Relaxed structures from a DFT study of these cases:
- tetrakis(dimethylamido)hafnium adsorbed on a full inhibitor layer of thiophene (bound by thiophene → C4H3S* + ½ H2; 4.7 per nm²) on bare Cu(111)
- the reaction Hf(NMe2)4 → C8H23HfN4* + H* (by C-H scission; Hf(NMe2)4 = tetrakis(dimethylamido)hafnium) at a full inhibitor layer of thiophene (bound by thiophene → C4H3S* + ½ H2; 4.7 per nm²) on bare Cu(111)
- tetrakis(dimethylamido)hafnium adsorbed on a full inhibitor layer of thiophene (bound by thiophene → C4H3S* + ½ H2; 4.7 per nm²), less one molecule per cell, on bare Cu(111)
- the reaction Hf(NMe2)4 → C8H23HfN4* + H* (by C-H scission; Hf(NMe2)4 = tetrakis(dimethylamido)hafnium) at a full inhibitor layer of thiophene (bound by thiophene → C4H3S* + ½ H2; 4.7 per nm²), less one molecule per cell, on bare Cu(111)
- the reaction Hf(NMe2)4 → Hf(NMe2)3* + NMe2* (Hf(NMe2)4 = tetrakis(dimethylamido)hafnium) at a full inhibitor layer of thiophene (bound by thiophene → C4H3S* + ½ H2; 4.7 per nm²), less one molecule per cell, on bare Cu(111)

They can include metastable forms and reference structures, such as a clean host or a free molecule. Learned potentials proposed many of the starting structures, and made any amorphous part.

A slab (C36Cu108H45HfN4S7), relaxed in r2SCAN+rVV10 with the first 54 atoms held:
201
Lattice="13.0813 0 0 -6.5407 11.3288 0 0 0 30" pbc="T T F"
Cu 2.907 0 6
Cu 7.267 0 6
Cu 11.628 0 6
Cu 0.727 1.259 6
Cu 5.087 1.259 6
Cu 9.448 1.259 6
Cu -1.454 2.518 6
Cu 2.907 2.518 6
Cu 7.267 2.518 6
Cu 0.727 3.776 6
Cu 5.087 3.776 6
Cu 9.448 3.776 6
Cu -1.454 5.035 6
Cu 2.907 5.035 6
Cu 7.267 5.035 6
Cu -3.634 6.294 6
Cu 0.727 6.294 6
Cu 5.087 6.294 6
Cu -1.454 7.553 6
Cu 2.907 7.553 6
Cu 7.267 7.553 6
Cu -3.634 8.811 6
Cu 0.727 8.811 6
Cu 5.087 8.811 6
Cu -5.814 10.07 6
Cu -1.453 10.07 6
Cu 2.907 10.07 6
Cu 1.454 0 8.056
Cu 5.814 0 8.056
Cu 10.174 0 8.056
Cu -0.727 1.259 8.056
Cu 3.634 1.259 8.056
Cu 7.994 1.259 8.056
Cu 1.454 2.518 8.056
Cu 5.814 2.518 8.056
Cu 10.174 2.518 8.056
Cu -0.727 3.776 8.056
Cu 3.634 3.776 8.056
Cu 7.994 3.776 8.056
Cu -2.907 5.035 8.056
Cu 1.454 5.035 8.056
Cu 5.814 5.035 8.056
Cu -0.727 6.294 8.056
Cu 3.634 6.294 8.056
Cu 7.994 6.294 8.056
Cu -2.907 7.553 8.056
Cu 1.454 7.553 8.056
Cu 5.814 7.553 8.056
Cu -5.087 8.811 8.056
Cu -0.727 8.811 8.056
Cu 3.634 8.811 8.056
Cu -2.907 10.07 8.056
Cu 1.454 10.07 8.056
Cu 5.814 10.07 8.056
Cu 2.165 1.234 10.08
Cu 6.548 1.265 10.101
Cu 10.92 1.266 10.145
Cu -0.033 2.503 10.105
Cu 4.332 2.475 10.129
Cu 8.697 2.49 10.116
Cu 2.176 3.741 10.082
Cu 6.529 3.754 10.082
Cu 10.876 3.762 10.101
Cu -0.007 5.047 10.136
Cu 4.362 5.028 10.065
Cu 8.709 5.032 10.057
Cu -2.178 6.267 10.12
Cu 2.176 6.28 10.088
Cu 6.549 6.306 10.126
Cu 0 7.526 10.094
Cu 4.336 7.548 10.135
Cu 8.701 7.564 10.123
Cu -2.189 8.786 10.063
Cu 2.203 8.79 10.081
Cu 6.539 8.801 10.116
Cu -4.361 10.042 10.121
Cu -0.008 10.057 10.085
Cu 4.38 10.078 10.114
Cu -2.166 11.314 10.115
Cu 2.185 11.314 10.095
Cu 13.072 0.004 10.153
Cu 0.751 8.814 12.042
Cu 9.443 1.229 12.115
Cu 0.748 3.792 12.065
Cu 5.025 3.774 12.08
Cu 9.364 3.769 12.106
Cu 2.917 4.968 12.069
Cu 7.226 5.039 12.124
Cu 5.052 6.248 12.104
Cu 9.422 6.261 12.063
Cu -1.408 7.53 12.12
Cu 5.079 8.783 12.13
Cu -5.797 10.05 12.136
Cu -1.422 10.002 12.126
Cu 2.903 10.04 12.109
Cu -3.589 11.302 12.083
Cu 0.739 11.279 12.115
Cu 11.637 0.004 12.244
Cu 5.128 1.206 12.173
Cu 0.712 1.323 12.164
Cu 2.882 2.454 12.233
Cu -1.498 5.01 12.207
Cu 0.773 6.293 12.242
Cu 2.875 7.513 12.233
Cu -3.565 8.784 12.199
Cu 7.184 2.528 12.297
Cu 11.585 2.576 12.252
Cu 7.307 7.553 12.27
H 7.972 3.856 13.07
C -2.33 8.654 13.804
C 1.82 1.625 13.855
C 6.288 1.58 13.879
C -1.598 3.738 13.916
C 1.725 7.085 13.927
C 4.768 11.278 14.143
C 7.026 7.761 14.178
H 0.369 4.542 14.357
H 0.554 8.866 14.409
S -4.762 11.306 14.418
S 7.577 0.678 14.63
H 4.359 2.265 14.629
S -2.201 7.1 14.592
H -2.059 10.679 14.564
C -0.596 4.246 14.743
H 6.546 4.431 14.729
S 5.477 7.179 14.66
S 3.664 10.079 14.715
C 5.272 1.718 14.826
H 8.393 5.698 14.787
C 1.142 8.029 14.777
C -2.053 9.62 14.777
S 10.103 3.443 14.939
H 2.036 3.502 14.925
C 1.955 2.428 14.986
S 2.554 5.946 14.961
H -0.649 1.511 15.149
C 11.732 0.69 15.234
C 7.602 8.382 15.288
H -4.486 8.811 15.26
C 6.591 4.175 15.789
H 7.027 3.18 15.889
C 8.304 5.783 15.866
C 1.945 0.374 16.076
C 6.759 0.496 16.13
C 5.534 1.109 16.077
C -0.928 4.391 16.106
C -1.85 7.751 16.134
C -1.804 9.12 16.072
C 2.021 1.737 16.215
H 5.58 4.158 16.194
C 1.36 7.835 16.156
C 5.572 7.791 16.267
C -2.216 3.995 16.37
H 9.001 6.432 16.383
C 2.113 6.719 16.422
C 6.772 8.43 16.436
C 3.728 10.591 16.353
C 11.159 0.301 16.468
N 7.427 5.12 16.527
H -0.241 4.779 16.849
H -4.608 10.94 16.84
H 4.83 1.128 16.901
H 4.722 7.76 16.931
H 0.961 8.49 16.921
H -1.587 9.755 16.922
H -1.636 7.105 16.973
H 0.682 11.3 16.953
H 3.183 10.074 17.13
H 2.105 2.234 17.176
H 10.345 3.992 17.318
H 11.407 0.774 17.412
H 2.41 6.332 17.386
H 7.045 8.935 17.356
H 9.269 2.054 17.945
H 3.839 4.434 17.947
H 7.545 2.392 18.049
H 4.804 5.902 18.123
C 8.476 2.371 18.635
H -4.079 8.147 18.572
C 4.436 5.018 18.663
Hf 7.336 4.986 18.694
H -3.476 6.493 18.679
H 4.532 2.389 19.169
N 8.747 3.671 19.238
N 5.541 4.241 19.192
C -4.055 7.259 19.217
H 8.351 1.59 19.399
H 10.829 3.39 19.468
H 3.763 5.373 19.458
N 7.694 6.77 19.531
H 6.772 8.663 19.68
C 5.106 3.031 19.852
C 9.941 3.676 20.051
H -3.487 7.504 20.125
H 5.965 2.464 20.212
C 6.892 7.731 20.25
H 5.898 7.323 20.444
H 10.111 4.668 20.472
H 4.462 3.254 20.713
H 9.856 2.964 20.883
H 7.347 7.991 21.215

A slab (C36Cu108H45HfN4S7), relaxed in r2SCAN+rVV10 with the first 54 atoms held:
201
Lattice="13.0813 0 0 -6.5407 11.3288 0 0 0 30" pbc="T T F"
Cu 2.907 0 6
Cu 7.267 0 6
Cu 11.628 0 6
Cu 0.727 1.259 6
Cu 5.087 1.259 6
Cu 9.448 1.259 6
Cu -1.454 2.518 6
Cu 2.907 2.518 6
Cu 7.267 2.518 6
Cu 0.727 3.776 6
Cu 5.087 3.776 6
Cu 9.448 3.776 6
Cu -1.454 5.035 6
Cu 2.907 5.035 6
Cu 7.267 5.035 6
Cu -3.634 6.294 6
Cu 0.727 6.294 6
Cu 5.087 6.294 6
Cu -1.454 7.553 6
Cu 2.907 7.553 6
Cu 7.267 7.553 6
Cu -3.634 8.811 6
Cu 0.727 8.811 6
Cu 5.087 8.811 6
Cu -5.814 10.07 6
Cu -1.453 10.07 6
Cu 2.907 10.07 6
Cu 1.454 0 8.056
Cu 5.814 0 8.056
Cu 10.174 0 8.056
Cu -0.727 1.259 8.056
Cu 3.634 1.259 8.056
Cu 7.994 1.259 8.056
Cu 1.454 2.518 8.056
Cu 5.814 2.518 8.056
Cu 10.174 2.518 8.056
Cu -0.727 3.776 8.056
Cu 3.634 3.776 8.056
Cu 7.994 3.776 8.056
Cu -2.907 5.035 8.056
Cu 1.454 5.035 8.056
Cu 5.814 5.035 8.056
Cu -0.727 6.294 8.056
Cu 3.634 6.294 8.056
Cu 7.994 6.294 8.056
Cu -2.907 7.553 8.056
Cu 1.454 7.553 8.056
Cu 5.814 7.553 8.056
Cu -5.087 8.811 8.056
Cu -0.727 8.811 8.056
Cu 3.634 8.811 8.056
Cu -2.907 10.07 8.056
Cu 1.454 10.07 8.056
Cu 5.814 10.07 8.056
Cu 8.72 5.033 10.041
Cu 13.047 0.003 10.126
Cu 2.16 1.235 10.068
Cu 6.541 1.263 10.116
Cu -0.023 2.489 10.125
Cu 4.369 2.477 10.074
Cu 6.544 3.744 10.066
Cu 2.173 3.762 10.05
Cu 10.877 3.765 10.102
Cu -0.005 5.047 10.118
Cu 4.387 5.058 10.093
Cu -2.167 6.276 10.113
Cu 2.173 6.283 10.079
Cu 6.548 6.287 10.096
Cu -0.009 7.526 10.11
Cu 8.705 7.577 10.122
Cu -2.187 8.798 10.082
Cu 2.193 8.782 10.082
Cu 6.531 8.798 10.093
Cu -4.349 10.064 10.131
Cu -0.026 10.06 10.084
Cu 4.372 10.067 10.105
Cu 2.195 11.319 10.101
Cu 10.902 1.283 10.152
Cu 8.695 2.455 10.171
Cu 4.338 7.529 10.165
Cu -2.199 11.324 10.195
Cu 2.924 2.525 12.033
Cu 0.788 3.773 12.048
Cu 5.074 3.774 12.032
Cu 2.948 4.984 12.049
Cu 9.441 6.275 12.039
Cu 0.723 8.822 12.045
Cu 9.379 3.766 12.094
Cu 7.274 4.989 12.064
Cu 5.078 8.809 12.14
Cu 2.902 9.975 12.086
Cu 7.226 10.042 12.085
Cu 0.743 11.296 12.07
Cu 11.598 0.013 12.224
Cu 2.87 0.077 12.229
Cu 5.13 1.234 12.231
Cu 0.72 1.255 12.192
Cu -1.434 2.617 12.247
Cu -1.462 5.034 12.196
Cu 5.157 6.237 12.25
Cu 0.774 6.283 12.232
Cu -1.425 7.546 12.152
Cu 2.88 7.483 12.241
Cu 7.283 7.553 12.174
Cu -3.608 8.826 12.215
Cu -1.443 10.031 12.184
Cu 9.485 1.241 12.274
Cu 7.196 2.489 12.426
H 7.991 3.857 13.087
C -2.433 8.78 13.85
C 10.374 0.384 13.902
C 1.758 0.66 13.866
C -1.436 3.867 13.908
C 1.821 6.862 13.926
C 6.125 6.938 13.86
C 5.931 1.973 14.02
H 4.196 3.272 14.235
H 8.084 6.088 14.358
H 0.619 4.276 14.474
S 2.767 10.479 14.52
H 2.063 2.696 14.573
C 7.283 6.766 14.634
H 0.542 8.508 14.564
H -2.201 10.821 14.594
C 4.873 2.571 14.713
S -2.302 7.233 14.658
S 5.118 8.086 14.707
S -5.245 10.53 14.689
H 12.018 1.473 14.838
C 1.807 1.675 14.824
C -0.405 4.162 14.801
S 2.726 5.677 14.844
C -2.139 9.759 14.806
C 11.235 0.734 14.946
S 10.182 3.818 14.851
C 1.19 7.687 14.86
S 6.769 0.975 15.178
H 6.955 4.052 15.261
C 7.332 7.531 15.825
H 5.32 5.396 16.009
C 6.212 8.298 16.008
C 1.495 1.273 16.139
C 4.728 2.193 16.066
C -0.78 4.333 16.149
C -1.828 9.271 16.093
C 3.451 10.455 16.086
C 11.009 0.048 16.158
C 1.434 7.378 16.214
C -1.879 7.902 16.175
C -5.337 11.263 16.229
C 7.364 3.997 16.268
C -2.132 4.173 16.335
H 8.275 3.432 16.424
C 2.261 6.293 16.372
C 5.705 1.326 16.476
H 8.18 7.518 16.501
H 3.917 2.529 16.699
H 5.974 8.966 16.822
H -0.079 4.576 16.938
H 3.073 9.793 16.852
H -1.59 9.917 16.93
H 1.485 1.946 16.989
H -1.656 7.263 17.016
H 1.003 7.932 17.04
H 11.591 0.232 17.055
C 5.499 5.214 17.07
H -5.579 10.693 17.113
H 10.388 4.232 17.258
N 6.783 4.547 17.281
H 2.604 5.849 17.296
H 5.824 0.87 17.449
H 4.706 4.571 17.461
H 5.484 6.169 17.595
H 9.432 1.681 17.761
H 7.782 1.855 18.357
H 9.467 6.098 18.386
C 8.84 1.874 18.665
H -4.226 7.715 18.708
H 11.247 2.981 18.899
C 9.144 6.773 19.192
N 9.178 3.154 19.277
Hf 7.581 4.358 19.286
H 8.99 1.037 19.361
C 10.554 3.218 19.717
H -3.06 6.969 19.824
H 5.082 5.374 20.045
N 8.044 6.195 19.954
H 4.031 3.952 20.062
H -2.292 4.218 20.088
N 6.091 3.547 20.365
H 5.052 1.717 20.509
H 10.742 2.501 20.528
C 4.925 4.398 20.523
H 7.173 8.026 20.534
H 6.796 1.627 20.815
C 5.906 2.242 20.958
C 7.546 7.089 20.972
H 6.73 6.622 21.526
H 4.699 4.588 21.581
H 8.332 7.356 21.691
H 5.716 2.316 22.038

A slab (C36Cu108H45HfN4S7), relaxed in r2SCAN+rVV10 with the first 54 atoms held:
201
Lattice="13.0813 0 0 -6.5407 11.3288 0 0 0 30" pbc="T T F"
Cu 2.907 0 6
Cu 7.267 0 6
Cu 11.628 0 6
Cu 0.727 1.259 6
Cu 5.087 1.259 6
Cu 9.448 1.259 6
Cu -1.454 2.518 6
Cu 2.907 2.518 6
Cu 7.267 2.518 6
Cu 0.727 3.776 6
Cu 5.087 3.776 6
Cu 9.448 3.776 6
Cu -1.454 5.035 6
Cu 2.907 5.035 6
Cu 7.267 5.035 6
Cu -3.634 6.294 6
Cu 0.727 6.294 6
Cu 5.087 6.294 6
Cu -1.454 7.553 6
Cu 2.907 7.553 6
Cu 7.267 7.553 6
Cu -3.634 8.811 6
Cu 0.727 8.811 6
Cu 5.087 8.811 6
Cu -5.814 10.07 6
Cu -1.453 10.07 6
Cu 2.907 10.07 6
Cu 1.454 0 8.056
Cu 5.814 0 8.056
Cu 10.174 0 8.056
Cu -0.727 1.259 8.056
Cu 3.634 1.259 8.056
Cu 7.994 1.259 8.056
Cu 1.454 2.518 8.056
Cu 5.814 2.518 8.056
Cu 10.174 2.518 8.056
Cu -0.727 3.776 8.056
Cu 3.634 3.776 8.056
Cu 7.994 3.776 8.056
Cu -2.907 5.035 8.056
Cu 1.454 5.035 8.056
Cu 5.814 5.035 8.056
Cu -0.727 6.294 8.056
Cu 3.634 6.294 8.056
Cu 7.994 6.294 8.056
Cu -2.907 7.553 8.056
Cu 1.454 7.553 8.056
Cu 5.814 7.553 8.056
Cu -5.087 8.811 8.056
Cu -0.727 8.811 8.056
Cu 3.634 8.811 8.056
Cu -2.907 10.07 8.056
Cu 1.454 10.07 8.056
Cu 5.814 10.07 8.056
Cu 4.341 0.012 10.102
Cu 2.178 1.272 10.106
Cu 6.524 1.262 10.104
Cu 10.888 1.285 10.143
Cu -0.006 2.49 10.118
Cu 4.321 2.498 10.121
Cu 8.705 2.475 10.125
Cu 6.474 3.754 10.108
Cu 10.898 3.768 10.077
Cu -0.018 5.01 10.078
Cu 8.701 5.016 10.06
Cu -2.17 6.268 10.13
Cu 2.185 6.259 10.091
Cu 6.519 6.288 10.078
Cu 4.362 7.526 10.106
Cu -0.027 7.55 10.087
Cu 8.699 7.562 10.126
Cu -2.193 8.797 10.067
Cu 2.199 8.804 10.098
Cu 6.553 8.812 10.108
Cu -4.337 10.053 10.14
Cu 0.01 10.061 10.058
Cu 4.371 10.054 10.082
Cu -6.52 11.326 10.103
Cu 2.186 11.316 10.067
Cu 2.207 3.762 10.168
Cu 4.338 5.017 10.227
Cu 7.247 4.997 12.04
Cu 0.649 6.302 12.038
Cu -1.422 10.081 12.03
Cu 2.97 0.035 12.126
Cu 11.652 0.006 12.071
Cu 7.289 2.516 12.146
Cu 9.418 3.749 12.061
Cu 0.715 3.796 12.052
Cu 9.397 6.226 12.064
Cu 2.885 7.555 12.099
Cu 0.725 8.803 12.071
Cu 5.097 8.828 12.121
Cu 2.948 10.066 12.122
Cu 0.713 11.311 12.071
Cu 9.405 1.177 12.246
Cu 0.726 1.28 12.154
Cu 5.118 1.255 12.164
Cu 4.883 3.682 12.247
Cu -1.5 5.008 12.232
Cu 5.107 6.246 12.222
Cu 7.255 7.534 12.187
Cu -1.46 7.566 12.196
Cu -3.578 8.748 12.231
Cu 7.278 10.044 12.151
Cu 11.613 2.54 12.253
Cu 2.804 5.112 12.326
C 1.97 0.404 13.729
C 5.863 7.15 13.82
C -1.584 3.716 13.918
C -2.405 8.372 13.879
C 2.757 11.086 13.86
C 5.178 2.671 13.963
H 1.743 2.552 14.098
C 2.543 5.652 14.19
C 1.386 1.544 14.313
H 0.769 6.903 14.304
S 6.831 3.192 14.364
H -1.492 10.286 14.378
H 0.388 4.394 14.541
H 7.677 6.157 14.506
S -5.254 10.329 14.533
H 4.079 0.868 14.607
S 4.758 8.246 14.62
S 1.572 10.043 14.613
H 10.991 0.844 14.665
C 6.881 6.856 14.73
C -1.837 9.321 14.734
C 4.942 1.509 14.771
S 10.016 3.527 14.815
C -0.635 4.191 14.827
C 1.617 6.465 14.828
C 10.149 0.198 14.869
S -2.772 6.981 14.852
C 0.41 1.257 15.315
S 3.708 5.228 15.433
C 7.145 1.901 15.474
C -6.294 11.255 15.54
C 6.055 1.103 15.588
Cu 3.995 3.052 15.703
H -0.162 2.013 15.836
H 8.111 1.779 15.94
C 6.773 7.503 15.982
C 5.65 8.28 16.083
C -1.723 8.929 16.083
H 6.046 0.219 16.211
C -1.088 4.379 16.15
C 1.805 6.692 16.218
C 2.215 10.219 16.191
H 6.121 10.779 16.238
C 3.304 11.057 16.166
C 10.669 4.049 16.307
C -2.201 7.659 16.307
H 2.508 0.573 16.63
C 2.907 6.062 16.713
H 6.174 5.238 16.848
H 1.139 7.31 16.808
H 7.494 7.381 16.783
H -0.456 4.752 16.948
H 5.292 8.839 16.936
H -1.302 9.549 16.866
H 1.345 2.814 17.006
H 1.796 9.693 17.036
H 3.873 11.324 17.051
H 6.523 3.557 17.231
H 10.068 4.091 17.205
H -2.218 7.105 17.233
H 4.141 0.378 17.256
C 3.186 0.87 17.433
N 3.362 2.335 17.487
C 6.482 4.572 17.66
H 3.322 6.081 17.71
C 2.064 2.955 17.814
H 7.514 4.834 17.945
H 2.182 4.031 17.955
H 8.143 0.98 18.202
H 2.759 0.489 18.375
H -0.237 10.693 18.566
H 1.634 2.515 18.725
H 5.24 6.701 18.731
N 5.575 4.619 18.796
H 7.992 2.615 18.866
C 7.739 1.568 19.038
Hf 4.829 2.772 19.02
N 6.306 1.396 19.161
C 5.968 0.006 19.394
C 5.539 5.911 19.435
H -1.654 11.196 19.5
H 6.528 6.189 19.828
H 8.256 1.243 19.952
H 2.777 4.462 20.204
H 4.836 5.906 20.271
H -0.101 10.956 20.312
N 3.821 2.717 20.769
C 2.865 3.773 21.05
H 1.861 3.373 21.251
H 4.698 1.041 21.675
C 3.955 1.81 21.89
H 3.169 4.365 21.926
H 3.002 1.311 22.12
H 4.273 2.34 22.799

A slab (C36Cu108H45HfN4S7), relaxed in r2SCAN+rVV10 with the first 54 atoms held:
201
Lattice="13.0813 0 0 -6.5407 11.3288 0 0 0 30" pbc="T T F"
Cu 2.907 0 6
Cu 7.267 0 6
Cu 11.628 0 6
Cu 0.727 1.259 6
Cu 5.087 1.259 6
Cu 9.448 1.259 6
Cu -1.454 2.518 6
Cu 2.907 2.518 6
Cu 7.267 2.518 6
Cu 0.727 3.776 6
Cu 5.087 3.776 6
Cu 9.448 3.776 6
Cu -1.454 5.035 6
Cu 2.907 5.035 6
Cu 7.267 5.035 6
Cu -3.634 6.294 6
Cu 0.727 6.294 6
Cu 5.087 6.294 6
Cu -1.454 7.553 6
Cu 2.907 7.553 6
Cu 7.267 7.553 6
Cu -3.634 8.811 6
Cu 0.727 8.811 6
Cu 5.087 8.811 6
Cu -5.814 10.07 6
Cu -1.453 10.07 6
Cu 2.907 10.07 6
Cu 1.454 0 8.056
Cu 5.814 0 8.056
Cu 10.174 0 8.056
Cu -0.727 1.259 8.056
Cu 3.634 1.259 8.056
Cu 7.994 1.259 8.056
Cu 1.454 2.518 8.056
Cu 5.814 2.518 8.056
Cu 10.174 2.518 8.056
Cu -0.727 3.776 8.056
Cu 3.634 3.776 8.056
Cu 7.994 3.776 8.056
Cu -2.907 5.035 8.056
Cu 1.454 5.035 8.056
Cu 5.814 5.035 8.056
Cu -0.727 6.294 8.056
Cu 3.634 6.294 8.056
Cu 7.994 6.294 8.056
Cu -2.907 7.553 8.056
Cu 1.454 7.553 8.056
Cu 5.814 7.553 8.056
Cu -5.087 8.811 8.056
Cu -0.727 8.811 8.056
Cu 3.634 8.811 8.056
Cu -2.907 10.07 8.056
Cu 1.454 10.07 8.056
Cu 5.814 10.07 8.056
Cu 2.185 1.221 10.098
Cu 6.506 1.235 10.13
Cu -0.015 2.466 10.115
Cu 4.357 2.479 10.083
Cu 8.72 2.472 10.089
Cu 2.179 3.771 10.077
Cu 6.521 3.761 10.082
Cu 10.907 3.76 10.066
Cu -0.01 5.031 10.092
Cu 4.354 5.023 10.111
Cu 8.703 5.024 10.056
Cu -2.182 6.274 10.097
Cu 2.173 6.292 10.065
Cu 6.544 6.315 10.101
Cu -0.014 7.539 10.098
Cu 4.346 7.542 10.09
Cu 8.699 7.576 10.131
Cu -2.205 8.804 10.104
Cu 2.207 8.8 10.14
Cu 6.564 8.808 10.148
Cu -0.039 10.062 10.116
Cu 4.355 10.072 10.085
Cu 2.152 11.305 10.098
Cu 6.553 11.295 10.106
Cu 10.899 1.27 10.153
Cu -4.358 10.072 10.153
Cu -2.212 11.32 10.196
Cu 2.888 2.533 12.047
Cu 0.734 3.741 12.048
Cu 9.414 3.766 12.033
Cu 9.416 6.229 12.044
Cu 11.643 0.005 12.102
Cu 0.735 1.244 12.143
Cu 7.307 2.517 12.081
Cu 5.051 3.777 12.118
Cu -1.459 5.001 12.145
Cu 2.845 5.024 12.124
Cu 7.249 5.017 12.086
Cu 0.728 6.276 12.129
Cu 5.103 6.282 12.103
Cu -1.433 7.493 12.139
Cu 0.72 8.782 12.072
Cu 5.048 8.793 12.068
Cu 0.645 11.312 12.15
Cu 9.417 1.227 12.178
Cu 5.023 1.281 12.247
Cu 2.916 7.499 12.224
Cu -3.648 8.799 12.171
Cu -1.485 10.018 12.184
Cu 7.226 10.034 12.225
Cu 2.951 10.06 12.192
Cu -1.468 2.571 12.279
Cu 7.257 7.501 12.297
H 2.692 0.749 13.617
C 2.594 11.139 13.802
C -1.547 3.939 13.887
C 2.597 6.357 13.862
C -2.778 8.87 13.931
C 1.69 0.741 14.044
C -5.618 10.886 14.014
C 5.06 2.012 14.071
C 6.922 7.286 14.22
S 6.479 2.982 14.352
Cu -4.901 9.027 14.431
H 10.575 1.271 14.516
H 0.448 4.525 14.534
S -2.175 7.294 14.45
S 1.089 10.575 14.485
S 3.507 5.049 14.602
H -2.281 10.883 14.597
C 9.642 0.759 14.689
S 10.017 3.896 14.743
H 1.155 7.758 14.681
C -2.102 9.823 14.701
C -0.591 4.383 14.806
C 1.184 1.787 14.881
C 1.795 6.904 14.861
S 5.439 7.958 14.852
H 1.689 2.735 15.016
H 8.304 5.81 15.003
S 6.063 11.193 15.043
C 7.386 6.362 15.158
C 4.453 1.857 15.31
H 3.539 1.306 15.459
C 0.009 1.459 15.479
C -1.155 7.932 15.669
C -1.242 9.293 15.695
C 8.846 1.014 15.827
C 7.704 0.27 15.861
C 6.268 3.113 16.05
H 3.809 9.705 16.026
H -0.6 2.061 16.135
C -1.065 4.628 16.112
C 2.774 5.229 16.142
C 1.904 6.286 16.13
C -2.416 4.404 16.238
C 6.601 6.258 16.324
C 5.508 7.083 16.32
H -0.608 7.28 16.327
C 5.121 2.46 16.406
H -0.736 9.889 16.441
H 1.902 0.084 16.505
H 6.929 0.29 16.611
H 9.119 1.723 16.599
H 6.989 3.615 16.67
N -4.903 9.31 16.663
H -3.134 10.52 16.689
H -3.287 7.927 16.758
H -0.432 4.941 16.933
H 3.052 4.585 16.964
H 1.368 6.617 17.012
H 3.104 8.391 16.982
C 3.473 9.426 17.025
C -4.184 10.543 16.986
H 10.049 4.523 17.118
H 4.746 7.177 17.075
H 6.841 5.628 17.17
C -4.166 8.22 17.331
H 2.607 10.055 17.26
H 4.768 2.394 17.43
H 8.286 7.344 17.447
Hf 6.484 10.13 17.863
H 0.753 2.642 18.011
N 4.506 9.595 18.024
H -4.16 10.713 18.087
H 11.497 2.251 18.28
H -3.829 8.526 18.333
H 1.929 1.374 18.367
N -0.094 0.76 18.48
C 0.946 1.755 18.636
H 10.899 0.655 18.77
C 11.722 1.358 18.887
H 6.412 7.425 18.983
C 3.919 9.355 19.333
H 3.528 8.326 19.415
H 3.065 10.028 19.51
N 7.085 9.313 19.62
H 0.996 2.108 19.678
C 6.897 7.895 19.844
H 11.757 1.688 19.937
H 7.85 7.372 20.014
H 4.644 9.51 20.131
H -5.313 11.027 20.606
H 6.259 7.713 20.723
C -5.42 9.955 20.777
H -4.427 9.543 21.019
H 7.033 9.814 21.671
